Relaxed crystal structures

Nb7MoC8 (Fm-3m), relaxed in r2SCAN:
{"group": "Fm-3m", "cell": {"a": 8.932}, "sites": [["Mo", "4a", 0, 0, 0], ["Nb", "4b", 0.5, 0.5, 0.5], ["Nb", "24d", 0, 0.25, 0.25], ["C", "24e", 0.2494, 0, 0], ["C", "8c", 0.25, 0.25, 0.25]]}

Nb7VC8 (Fm-3m), relaxed in r2SCAN:
{"group": "Fm-3m", "cell": {"a": 8.906}, "sites": [["V", "4a", 0, 0, 0], ["Nb", "4b", 0.5, 0.5, 0.5], ["Nb", "24d", 0, 0.25, 0.25], ["C", "24e", 0.2473, 0, 0], ["C", "8c", 0.25, 0.25, 0.25]]}

TiNb6MoC8 (Fm-3m), relaxed in r2SCAN:
{"group": "Fm-3m", "cell": {"a": 8.898}, "sites": [["Mo", "4a", 0, 0, 0], ["Ti", "4b", 0.5, 0.5, 0.5], ["Nb", "24d", 0, 0.25, 0.25], ["C", "24e", 0.2523, 0, 0], ["C", "8c", 0.25, 0.25, 0.25]]}

Nb8MoC9 (I4/mmm), relaxed in r2SCAN:
{"group": "I4/mmm", "cell": {"a": 9.484, "c": 4.467}, "sites": [["Mo", "2a", 0, 0, 0], ["Nb", "8h", 0.3369, 0.3369, 0], ["Nb", "8i", 0.3299, 0, 0], ["C", "2b", 0, 0, 0.5], ["C", "8h", 0.1677, 0.1677, 0], ["C", "8j", 0.1658, 0.5, 0]]}

Nb8MoC9 (P-31m), relaxed in r2SCAN:
{"group": "P-31m", "cell": {"a": 5.472, "c": 7.739}, "sites": [["Mo", "1a", 0, 0, 0], ["Nb", "2c", "1/3", "2/3", 0], ["Nb", "6k", 0.3297, 0, 0.3322], ["C", "6k", 0.6652, 0, 0.1655], ["C", "1b", 0, 0, 0.5], ["C", "2d", "1/3", "2/3", 0.5]]}
